Relaxed structures: Ag3Sn with Zn on 4 of 18 Ag sites and Bi on 2 of 6 Sn sites

The cell and atoms relaxed within their starting symmetry. The learned potential PET-MAD chose the sites of any additives.

The crystal (Ag14Bi2Sn4Zn4), relaxed in r2SCAN:
24
Lattice="7.1695 -0.1872 0.2684 3.1094 6.9741 0.1446 0.8825 1.6185 9.1922" pbc="T T T"
Ag 4.493 5.131 0.492
Ag 2.341 3.198 0.74
Sn 6.599 2.797 1.404
Ag 4.255 0.952 1.457
Ag 1.393 0.68 1.846
Sn 9.3 5.632 2.341
Zn 6.262 5.528 2.668
Ag 4.228 3.563 2.909
Zn 8.557 3.005 3.631
Ag 6.33 1.193 3.848
Sn 3.367 1.032 4.248
Ag 4.15 6.157 4.396
Ag 8.335 5.666 5.008
Ag 2.965 3.776 5.471
Bi 6.068 3.768 5.478
Ag 1.018 1.709 5.812
Zn 8.709 7.866 6.714
Ag 6.37 6.484 6.97
Sn 3.472 6.114 7.278
Ag 8.219 4.354 7.746
Bi 3.294 2.3 8.121
Zn 5.58 4.234 8.47
Ag 7.254 1.852 8.795
Ag 8.268 6.899 9.274
